Trigonal Ti3Cr2 from first principles

This crystal was derived from Ti3Mo2 (R-3m; itself a constructed crystal) by replacing Mo by Cr.

Method
We optimised the atoms and lattice with plane-wave r2SCAN in our DFT code, keeping the symmetry. For comparison we relaxed it with the hybrid HSE06 (our DFT code), PBEsol (our DFT code) and the machine-learned potential SevenNet-0.

Computing times, on virtual CPUs of a shared AMD EPYC server
Method | k-points | One run
r2SCAN (our DFT code) | 9×9×9 | 32 s on 1 CPU
r2SCAN (VASP) | 9×9×9 | not given
PBEsol (our DFT code) | 9×9×9 | 20 s on 1 CPU
LAK (VASP) | 9×9×9 | not given
HSE06 (our DFT code) | 7×7×7 | 40 s on 2 CPUs
HISS (our DFT code) | 7×7×7 | 50 s on 2 CPUs
SevenNet-0 | n/a | under 1 s on 1 CPU
One run is the wall time to compute the 5-atom cell from scratch, at fixed geometry with those k-points, plus any analysis of its bands, orbitals and charges, which differs between methods.

The properties listed below are for a state with no moment on Cr. HSE06 tends to make a metal's bands too wide and its moments too large, so a GGA is often nearer to measurement. The density of states is a broadened average over interpolated bands, and can be 20% or more from the value at the Fermi level itself.

Structure
{"space_group": "R-3m (No. 166, hexagonal axes)", "abc_angstrom": [4.344, 4.344, 13.347], "angles": [90, 90, 120], "sites": [["Ti", "3a", 0, 0, 0], ["Ti", "6c", 0, 0, 0.2154], ["Cr", "6c", 0, 0, 0.415]]}

Properties
Formation energy (eV/atom): r2SCAN gives 0.114, HSE06 gives 0.396, PBEsol gives 0.002, SevenNet-0 gives −0.064
Volume per atom (Å³): r2SCAN gives 14.54, HSE06 gives 14.43, PBEsol gives 14.13, SevenNet-0 gives 14.53
Bulk modulus (GPa): HSE06 gives 169, PBEsol gives 160, SevenNet-0 gives 126
Density of states at E_F (states/eV per atom): r2SCAN gives 0.79, HSE06 gives 0.41, PBEsol gives 1.03
Shear modulus (GPa): HSE06 gives 81, PBEsol gives 65, SevenNet-0 gives 22
Debye temperature from elasticity (K): HSE06 gives 515, PBEsol gives 460, SevenNet-0 gives 274

It has no band gap in r2SCAN, and the states at the Fermi level are mainly Ti d and Cr d. It has none in HSE06 either.

Stability
At 0 K, r2SCAN finds no imaginary vibration at the zone centre, though SevenNet-0 finds it unstable, with imaginary vibration in a supercell of 40 atoms (down to 55i cm⁻¹). In r2SCAN it is unstable against its elements.